Relaxed structures: P63/mmc LaSeF(0001) on P21/m V2O5(001)

6 cells of LaSeF(0001) on 4 of V2O5(001), with [01-10] along [1-10]; the film is strained by −0.9% and −2.5% in the plane and +1.3% along its normal. The learned potential PET-MAD placed the film on the substrate, for up to three pairs of terminations. DFT then relaxed up to 6 Å on each side of the interface, with the rest of the substrate held and the rest of the film rigid, and the same atoms of each slab alone.

The interface (30 F, 30 La, 120 O, 30 Se and 48 V atoms), relaxed in r2SCAN+rVV10:
258
Lattice="3.549 6.2482 0 -10.6471 6.2482 0 0 0 57.6" pbc="T T F"
O -0.884 1.88 6.687
O -7.982 8.128 6.687
O -4.433 8.128 6.687
O -0.884 8.128 6.687
O -7.987 5.883 8.069
O -4.438 5.883 8.069
O -0.889 5.883 8.069
O 2.66 5.883 8.069
V -0.886 1.484 8.191
V -7.984 7.732 8.191
V -4.435 7.732 8.191
V -0.886 7.732 8.191
O -9.762 7.757 8.804
O -6.213 7.757 8.804
O -2.664 7.757 8.804
O 0.885 7.757 8.804
O -4.439 3.382 8.933
O -0.889 3.382 8.933
O -7.988 9.631 8.933
O -4.439 9.631 8.933
V -7.988 4.907 9.489
V -4.439 4.907 9.489
V -0.89 4.907 9.489
V 2.659 4.907 9.489
O -6.213 5.21 9.95
O -2.664 5.21 9.95
O 0.885 5.21 9.95
O -6.213 11.458 9.95
O -0.89 0.82 10.432
O -7.989 7.068 10.432
O -4.439 7.068 10.432
O -0.89 7.068 10.432
V -9.764 7.382 10.877
V -6.215 7.382 10.877
V -2.665 7.382 10.877
V 0.884 7.382 10.877
O -2.664 2.663 11.406
O 0.885 2.663 11.406
O -6.213 8.911 11.406
O -2.664 8.911 11.406
O -4.439 4.529 11.578
O -0.89 4.529 11.578
O -7.988 10.777 11.578
O -4.439 10.778 11.578
V -6.214 4.567 12.182
V -2.665 4.567 12.182
V 0.884 4.567 12.182
V -6.214 10.815 12.182
O -9.76 6.4 12.309
O -6.211 6.4 12.309
O -2.662 6.4 12.309
O 0.887 6.4 12.309
O -0.887 1.953 13.679
O -6.211 4.147 13.69
O -2.662 4.147 13.69
O 0.887 4.147 13.69
O -7.985 8.201 13.679
O -4.436 8.201 13.679
O -0.887 8.201 13.679
O -6.211 10.395 13.69
O -7.985 5.948 15.06
O -4.436 5.948 15.06
O -0.887 5.948 15.06
O 2.662 5.948 15.06
V -0.887 1.554 15.204
V -7.985 7.802 15.204
V -4.436 7.802 15.204
V -0.887 7.802 15.204
O -9.76 7.808 15.804
O -6.211 7.808 15.804
O -2.662 7.808 15.804
O 0.887 7.808 15.804
O -4.436 3.425 15.959
O -0.887 3.425 15.959
O -7.985 9.673 15.959
O -4.436 9.673 15.959
V -7.985 4.974 16.49
V -4.436 4.974 16.49
V -0.887 4.974 16.49
V 2.662 4.974 16.49
O -6.211 5.287 16.961
O -2.662 5.287 16.961
O 0.887 5.287 16.961
O -6.211 11.535 16.961
O -0.887 0.85 17.404
O -7.985 7.098 17.404
O -4.436 7.098 17.404
O -0.887 7.098 17.404
V -9.76 7.411 17.875
V -6.211 7.411 17.875
V -2.662 7.411 17.875
V 0.887 7.411 17.875
O -2.662 2.712 18.407
O 0.887 2.712 18.407
O -6.211 8.96 18.407
O -2.662 8.96 18.407
O -4.436 4.577 18.561
O -0.887 4.577 18.561
O -7.985 10.826 18.561
O -4.436 10.826 18.561
V -6.211 4.583 19.161
V -2.662 4.583 19.161
V 0.887 4.583 19.161
V -6.211 10.831 19.161
O -9.76 6.437 19.305
O -6.211 6.437 19.305
O -2.662 6.437 19.305
O 0.887 6.437 19.305
O -0.887 1.99 20.676
O -6.211 4.184 20.686
O -2.662 4.184 20.686
O 0.887 4.184 20.686
O -7.985 8.238 20.676
O -4.436 8.238 20.676
O -0.887 8.238 20.676
O -6.211 10.432 20.686
O -8.003 6.003 22.058
O -4.418 5.998 22.06
O -0.876 6.008 22.089
O 2.641 6.014 22.087
V -0.895 1.631 22.195
V -7.993 7.863 22.188
V -4.426 7.858 22.185
V -0.886 7.874 22.192
O -2.662 1.631 22.816
O 0.875 1.621 22.812
O -6.214 7.856 22.771
O -2.651 7.867 22.801
O -4.427 3.49 22.948
O -8.02 9.737 22.943
O -4.426 9.728 22.926
O -0.879 3.499 22.969
V -7.981 5.017 23.461
V -4.421 5.032 23.476
V -0.89 5.041 23.501
V 2.634 5.025 23.484
O -6.205 5.336 23.946
O -2.655 5.336 23.978
O 0.876 5.359 24.007
O -6.222 11.544 23.952
O -0.883 0.934 24.448
O -7.996 7.165 24.4
O -4.436 7.153 24.403
O -0.885 7.168 24.459
V -6.215 7.478 24.8
V -9.761 7.515 24.862
V -2.664 7.485 24.872
V 0.89 7.501 24.877
O -6.215 9.015 25.307
O -2.66 2.776 25.444
O -2.67 9.011 25.436
O 0.89 2.768 25.5
O -4.417 10.896 25.507
O -4.449 4.649 25.558
O -0.889 4.668 25.624
O 2.642 4.657 25.552
V -6.219 10.92 26.022
V -6.203 4.708 26.125
V -2.677 4.673 26.195
V 0.865 4.691 26.198
O -9.731 6.472 26.277
O -6.223 6.505 26.278
O -2.698 6.512 26.321
O 0.915 6.539 26.362
O -6.204 10.348 27.518
O -2.728 4.235 27.706
O -6.175 4.264 27.68
O 0.83 4.412 27.771
F -0.904 7.473 28.523
F 3.008 5.901 28.66
F -4.6 9.107 29.127
La 1.028 6.61 29.443
La -2.41 8.88 29.595
La -5.956 10.906 29.818
Se -3.521 2.597 31.396
Se 0.005 4.753 31.427
Se -0.065 0.59 31.529
Se -7.034 4.801 31.469
Se -3.51 6.842 31.458
Se -7.15 8.918 31.501
La -1.179 2.679 33.509
La -4.705 4.787 33.512
F -2.344 4.759 33.516
La -8.28 6.87 33.546
La -1.174 6.859 33.532
F 1.183 2.698 33.559
La 2.371 4.783 33.57
F -5.893 6.862 33.552
F 1.184 6.863 33.605
La -4.711 8.937 33.554
F -2.328 8.963 33.564
F -5.88 11.025 33.562
Se 0.02 0.614 35.642
Se -3.529 2.697 35.642
Se -7.078 4.78 35.642
Se 0.02 4.78 35.642
Se -3.529 6.862 35.642
Se -7.078 8.945 35.642
F -1.163 2.694 37.715
La 1.211 2.695 37.717
F -4.712 4.777 37.715
La -2.338 4.778 37.717
F 2.386 4.777 37.715
F -8.261 6.86 37.715
La -5.888 6.861 37.717
F -1.163 6.86 37.715
La 1.211 6.861 37.717
F -4.712 8.943 37.715
La -2.338 8.943 37.717
La -5.888 11.026 37.717
Se 0.021 0.612 39.79
Se -3.528 2.695 39.79
Se -7.077 4.778 39.79
Se 0.021 4.778 39.79
Se -3.528 6.861 39.79
Se -7.077 8.943 39.79
La -1.174 2.696 41.865
F 1.2 2.698 41.865
La -4.723 4.779 41.865
F -2.349 4.781 41.865
La 2.375 4.779 41.865
La -8.272 6.862 41.865
F -5.898 6.864 41.865
La -1.174 6.862 41.865
F 1.2 6.864 41.865
La -4.723 8.945 41.865
F -2.349 8.947 41.865
F -5.898 11.029 41.865
Se 0.02 0.614 43.939
Se -3.529 2.697 43.939
Se -7.078 4.78 43.939
Se 0.02 4.78 43.939
Se -3.529 6.862 43.939
Se -7.078 8.945 43.939
F -1.148 2.708 46.023
La 1.212 2.683 46.026
F -4.697 4.791 46.023
La -2.337 4.766 46.026
F 2.378 4.756 45.998
La -5.886 6.849 46.026
F -1.172 6.838 45.998
F -8.246 6.874 46.023
La 1.219 6.867 46.021
F -4.721 8.921 45.998
La -2.33 8.95 46.021
La -5.879 11.032 46.021
Se 0.035 0.626 48.065
Se -3.514 2.709 48.065
Se -7.063 4.792 48.065
Se 0.025 4.793 48.126
Se -3.525 6.876 48.126
Se -7.074 8.958 48.126
La 2.512 4.98 49.741
La -1.038 7.063 49.741
La -4.587 9.146 49.741
F 0.89 6.28 50.903
F -2.659 8.363 50.903
F -6.209 10.446 50.903

The strained slab of P63/mmc LaSeF(0001) alone (30 F, 30 La and 30 Se atoms), relaxed in r2SCAN+rVV10:
90
Lattice="3.549 6.2482 0 -10.6471 6.2482 0 0 0 35.84" pbc="T T F"
F 2.731 5.44 6.782
F -0.816 7.526 6.781
F -4.368 9.607 6.781
La 1.092 6.712 7.959
La -2.457 8.795 7.958
La -6.007 10.876 7.958
Se 0.027 0.643 9.573
Se -3.523 2.725 9.574
Se -7.072 4.808 9.573
Se 0.011 4.803 9.635
Se -3.538 6.886 9.635
Se -7.087 8.968 9.636
La -1.164 2.746 11.704
F 1.195 2.72 11.685
La -4.713 4.829 11.704
F -2.354 4.803 11.685
La 2.376 4.807 11.7
La -8.262 6.912 11.704
F -5.903 6.885 11.685
La -1.173 6.89 11.7
F 1.22 6.922 11.688
La -4.722 8.973 11.7
F -2.33 9.005 11.688
F -5.879 11.088 11.688
Se 0.027 0.658 13.772
Se -3.522 2.74 13.772
Se -7.071 4.823 13.772
Se 0.027 4.823 13.772
Se -3.522 6.906 13.772
Se -7.071 8.989 13.772
F -1.155 2.738 15.846
La 1.218 2.738 15.847
F -4.704 4.82 15.846
La -2.331 4.821 15.847
F 2.394 4.82 15.846
F -8.253 6.903 15.846
La -5.88 6.904 15.847
F -1.155 6.903 15.846
La 1.218 6.904 15.847
F -4.704 8.986 15.846
La -2.331 8.987 15.847
La -5.88 11.069 15.847
Se 0.029 0.656 17.92
Se -3.521 2.738 17.92
Se -7.07 4.821 17.92
Se 0.029 4.821 17.92
Se -3.521 6.904 17.92
Se -7.07 8.987 17.92
La -1.167 2.74 19.995
F 1.208 2.742 19.995
La -4.716 4.822 19.995
F -2.341 4.824 19.995
La 2.382 4.822 19.995
La -8.265 6.905 19.995
F -5.89 6.907 19.995
La -1.167 6.905 19.995
F 1.208 6.907 19.995
La -4.716 8.988 19.995
F -2.341 8.99 19.995
F -5.89 11.073 19.995
Se 0.027 0.658 22.069
Se -3.522 2.74 22.069
Se -7.071 4.823 22.069
Se 0.027 4.823 22.069
Se -3.522 6.906 22.069
Se -7.071 8.989 22.069
F 2.385 4.799 24.128
F -1.164 6.882 24.128
F -4.713 8.965 24.128
La 1.219 2.726 24.156
F -1.14 2.752 24.153
F -4.689 4.834 24.153
La -2.33 4.809 24.156
F -8.238 6.917 24.153
La -5.879 6.892 24.156
La 1.227 6.91 24.151
La -2.323 8.993 24.151
La -5.872 11.076 24.151
Se 0.043 0.67 26.195
Se -3.506 2.752 26.195
Se -7.056 4.835 26.195
Se 0.032 4.836 26.256
Se -3.517 6.919 26.256
Se -7.066 9.002 26.256
La 2.519 5.023 27.871
La -1.03 7.106 27.871
La -4.579 9.189 27.871
F 0.897 6.324 29.033
F -2.652 8.406 29.033
F -6.201 10.489 29.033

The interface (30 F, 30 La, 120 O, 30 Se and 48 V atoms), relaxed in r2SCAN+rVV10:
258
Lattice="3.549 6.2482 0 -10.6471 6.2482 0 0 0 56" pbc="T T F"
O -0.884 1.88 7.056
O -7.982 8.128 7.056
O -4.433 8.128 7.056
O -0.884 8.128 7.056
O -7.987 5.883 8.437
O -4.438 5.883 8.437
O -0.889 5.883 8.437
O 2.66 5.883 8.437
V -0.886 1.484 8.56
V -7.984 7.732 8.56
V -4.435 7.732 8.56
V -0.886 7.732 8.56
O -9.762 7.757 9.172
O -6.213 7.757 9.172
O -2.664 7.757 9.172
O 0.885 7.757 9.172
O -4.439 3.382 9.301
O -0.889 3.382 9.301
O -7.988 9.631 9.301
O -4.439 9.631 9.301
V -7.988 4.907 9.857
V -4.439 4.907 9.857
V -0.89 4.907 9.857
V 2.659 4.907 9.857
O -6.213 5.21 10.319
O -2.664 5.21 10.319
O 0.885 5.21 10.319
O -6.213 11.458 10.319
O -0.89 0.82 10.8
O -7.989 7.068 10.8
O -4.439 7.068 10.8
O -0.89 7.068 10.8
V -9.764 7.382 11.246
V -6.215 7.382 11.246
V -2.665 7.382 11.246
V 0.884 7.382 11.246
O -2.664 2.663 11.775
O 0.885 2.663 11.775
O -6.213 8.911 11.775
O -2.664 8.911 11.775
O -4.439 4.529 11.946
O -0.89 4.529 11.946
O -7.988 10.777 11.946
O -4.439 10.778 11.946
V -6.214 4.567 12.55
V -2.665 4.567 12.55
V 0.884 4.567 12.55
V -6.214 10.815 12.55
O -9.76 6.4 12.677
O -6.211 6.4 12.677
O -2.662 6.4 12.677
O 0.887 6.4 12.677
O -0.887 1.953 14.047
O -7.985 8.201 14.047
O -4.436 8.201 14.047
O -0.887 8.201 14.047
O -6.211 4.147 14.058
O -2.662 4.147 14.058
O 0.887 4.147 14.058
O -6.211 10.395 14.058
O -7.985 5.948 15.428
O -4.436 5.948 15.428
O -0.887 5.948 15.428
O 2.662 5.948 15.428
V -0.887 1.554 15.572
V -7.985 7.802 15.572
V -4.436 7.802 15.572
V -0.887 7.802 15.572
O -9.76 7.808 16.173
O -6.211 7.808 16.173
O -2.662 7.808 16.173
O 0.887 7.808 16.173
O -4.436 3.425 16.327
O -0.887 3.425 16.327
O -7.985 9.673 16.327
O -4.436 9.673 16.327
V -7.985 4.974 16.858
V -4.436 4.974 16.858
V -0.887 4.974 16.858
V 2.662 4.974 16.858
O -6.211 5.287 17.329
O -2.662 5.287 17.329
O 0.887 5.287 17.329
O -6.211 11.535 17.329
O -0.887 0.85 17.772
O -7.985 7.098 17.772
O -4.436 7.098 17.772
O -0.887 7.098 17.772
V -9.76 7.411 18.244
V -6.211 7.411 18.244
V -2.662 7.411 18.244
V 0.887 7.411 18.244
O -2.662 2.712 18.775
O 0.887 2.712 18.775
O -6.211 8.96 18.775
O -2.662 8.96 18.775
O -4.436 4.577 18.929
O -0.887 4.577 18.929
O -7.985 10.826 18.929
O -4.436 10.826 18.929
V -6.211 4.583 19.529
V -2.662 4.583 19.529
V 0.887 4.583 19.529
V -6.211 10.831 19.529
O -9.76 6.437 19.673
O -6.211 6.437 19.673
O -2.662 6.437 19.673
O 0.887 6.437 19.673
O -0.887 1.99 21.044
O -7.985 8.238 21.044
O -4.436 8.238 21.044
O -0.887 8.238 21.044
O -6.211 4.184 21.054
O -2.662 4.184 21.054
O 0.887 4.184 21.054
O -6.211 10.432 21.054
O -7.969 6.004 22.433
O 2.661 6.006 22.428
O -4.372 6.018 22.523
O -0.939 6.013 22.5
V -0.884 1.622 22.556
V -7.982 7.873 22.56
V -4.449 7.897 22.566
V -0.88 7.882 22.562
O 0.885 1.632 23.148
O -2.673 1.624 23.159
O -6.192 7.865 23.18
O -2.662 7.895 23.203
O -4.433 3.496 23.339
O -0.892 3.49 23.336
O -7.974 9.733 23.299
O -4.418 9.742 23.314
V -7.981 5.04 23.844
V 2.689 5.025 23.83
V -4.473 5.023 23.907
V -0.841 5.018 23.895
O -6.204 5.34 24.345
O 0.908 5.322 24.337
O -6.2 11.553 24.309
O -2.655 5.301 24.485
O -8.007 7.197 24.742
O -0.889 0.954 24.76
O -0.884 7.199 24.821
O -4.422 7.211 24.885
V -9.765 7.549 25.188
V -6.234 7.502 25.243
V -2.653 7.597 25.151
V 0.895 7.556 25.192
O -2.656 2.804 25.801
O 0.896 2.797 25.836
O -2.599 9.098 25.764
O -0.841 4.697 25.94
O -6.243 9.017 25.883
O -7.961 10.918 25.908
O -4.442 10.906 25.935
O -4.433 4.681 26.007
V -2.653 4.888 26.421
V 0.967 4.751 26.524
V -6.177 10.932 26.52
O -9.802 6.498 26.58
O -6.368 6.473 26.61
V -6.255 4.615 26.705
O 0.92 6.541 26.654
O -2.591 6.57 26.722
O -2.332 4.234 28.077
O 1.162 4.427 28.114
O -3.211 10.036 28.065
O -6.114 10.701 28.139
Se -1.402 2.741 28.512
Se -4.882 5.817 28.715
Se -8.354 7.635 28.719
F -0.279 5.668 30.031
F -3.544 7.727 30.247
F -0.356 1.187 30.311
F -3.818 3.247 30.262
La 0.989 3.354 30.323
La -2.631 5.397 30.399
F -7.26 9.842 30.411
La -2.563 9.815 30.396
La -6.054 11.834 30.382
F -7.32 5.49 30.616
La -6.164 7.638 30.583
La 0.917 7.549 30.838
Se -1.387 3.452 32.548
Se -4.878 5.5 32.569
Se 2.124 5.46 32.571
Se -8.537 7.621 32.607
Se -1.457 7.561 32.584
Se -4.921 9.671 32.569
La -0.21 1.339 34.656
La -3.76 3.422 34.656
F 0.965 3.421 34.654
La -7.309 5.505 34.656
F -2.584 5.504 34.654
La -0.21 5.505 34.656
F -6.133 7.587 34.654
La -3.759 7.587 34.656
F 0.965 7.587 34.654
La -7.309 9.67 34.656
F -2.584 9.669 34.654
F -6.133 11.752 34.654
Se -1.4 3.422 36.729
Se -4.949 5.505 36.729
Se 2.149 5.505 36.729
Se -8.498 7.587 36.729
Se -1.4 7.587 36.729
Se -4.949 9.67 36.729
F -0.221 1.342 38.804
F -3.77 3.425 38.804
La 0.954 3.423 38.804
F -7.319 5.508 38.804
La -2.595 5.506 38.804
F -0.221 5.508 38.804
La -6.144 7.589 38.804
F -3.77 7.59 38.804
La 0.954 7.589 38.804
F -7.319 9.673 38.804
La -2.595 9.671 38.804
La -6.144 11.754 38.804
Se -1.401 3.424 40.878
Se -4.95 5.506 40.878
Se 2.148 5.506 40.878
Se -8.5 7.589 40.878
Se -1.401 7.589 40.878
Se -4.95 9.672 40.878
La -0.21 1.339 42.953
La -3.76 3.422 42.953
F 0.965 3.421 42.952
La -7.309 5.505 42.953
F -2.584 5.504 42.952
La -0.21 5.505 42.953
F -6.133 7.587 42.952
La -3.759 7.587 42.953
F 0.965 7.587 42.952
La -7.309 9.67 42.953
F -2.584 9.669 42.952
F -6.133 11.752 42.952
Se -1.453 3.344 45.043
Se -5.002 5.426 45.043
Se 2.193 5.578 45.01
Se -8.551 7.509 45.043
Se -1.356 7.661 45.01
Se -4.905 9.744 45.01
La 0.995 3.508 46.875
La -2.554 5.59 46.875
La -6.103 7.673 46.875
F -0.273 5.423 46.96
F -3.822 7.505 46.96
F -7.371 9.588 46.96
La 0.917 7.491 47.366
La -2.632 9.573 47.366
La -6.181 11.656 47.366
F -0.068 1.583 47.689
F -3.617 3.665 47.689
F -7.166 5.748 47.689
Se 2.043 5.328 48.963
Se -1.506 7.41 48.963
Se -5.055 9.493 48.963

The strained slab of P63/mmc LaSeF(0001) alone (30 F, 30 La and 30 Se atoms), relaxed in r2SCAN+rVV10:
90
Lattice="3.549 6.2482 0 -10.6471 6.2482 0 0 0 33.6" pbc="T T F"
Se -1.495 3.26 6.634
Se -5.044 5.342 6.635
Se -8.593 7.425 6.634
F -0.082 5.742 7.926
F -3.632 7.825 7.926
F -7.181 9.908 7.927
La 0.915 3.32 8.281
La -2.634 5.402 8.281
La -6.183 7.485 8.281
F -0.274 1.249 8.618
F -3.823 3.332 8.619
F -7.373 5.414 8.62
La 0.995 7.667 8.696
La -2.554 9.749 8.696
La -6.103 11.832 8.696
Se 2.09 5.418 10.548
Se -1.459 7.5 10.548
Se -5.008 9.584 10.548
Se -1.361 3.49 10.585
Se -4.911 5.572 10.585
Se -8.46 7.655 10.585
La -0.212 1.339 12.654
La -3.761 3.421 12.654
F 0.964 3.421 12.653
La -7.31 5.504 12.654
F -2.586 5.503 12.653
La -0.212 5.504 12.654
F -6.135 7.586 12.653
La -3.761 7.587 12.654
F 0.964 7.586 12.653
La -7.31 9.669 12.654
F -2.586 9.669 12.653
F -6.135 11.752 12.653
Se -1.402 3.421 14.728
Se -4.951 5.504 14.728
Se 2.147 5.504 14.728
Se -8.5 7.587 14.728
Se -1.402 7.587 14.728
Se -4.951 9.669 14.728
F -0.223 1.342 16.803
F -3.772 3.425 16.803
La 0.952 3.423 16.803
F -7.321 5.507 16.803
La -2.597 5.505 16.803
F -0.223 5.507 16.803
La -6.146 7.588 16.803
F -3.772 7.59 16.803
La 0.952 7.588 16.803
F -7.321 9.673 16.803
La -2.597 9.671 16.803
La -6.146 11.753 16.803
Se -1.403 3.423 18.877
Se -4.952 5.506 18.877
Se 2.146 5.506 18.877
Se -8.501 7.589 18.877
Se -1.403 7.589 18.877
Se -4.952 9.671 18.877
La -0.212 1.339 20.952
La -3.761 3.421 20.952
F 0.964 3.421 20.951
La -7.31 5.504 20.952
F -2.586 5.503 20.951
La -0.212 5.504 20.952
F -6.135 7.586 20.951
La -3.761 7.587 20.952
F 0.964 7.586 20.951
La -7.31 9.669 20.952
F -2.586 9.669 20.951
F -6.135 11.752 20.951
Se -1.455 3.343 23.042
Se -5.004 5.426 23.042
Se 2.191 5.578 23.009
Se -8.553 7.509 23.042
Se -1.358 7.661 23.009
Se -4.907 9.743 23.009
La 0.993 3.507 24.874
La -2.556 5.59 24.874
La -6.105 7.673 24.874
F -0.275 5.422 24.958
F -3.824 7.505 24.958
F -7.373 9.587 24.958
La 0.915 7.49 25.365
La -2.634 9.573 25.365
La -6.183 11.656 25.365
F -0.07 1.582 25.688
F -3.619 3.665 25.688
F -7.168 5.748 25.688
Se 2.041 5.327 26.961
Se -1.508 7.41 26.961
Se -5.057 9.492 26.961
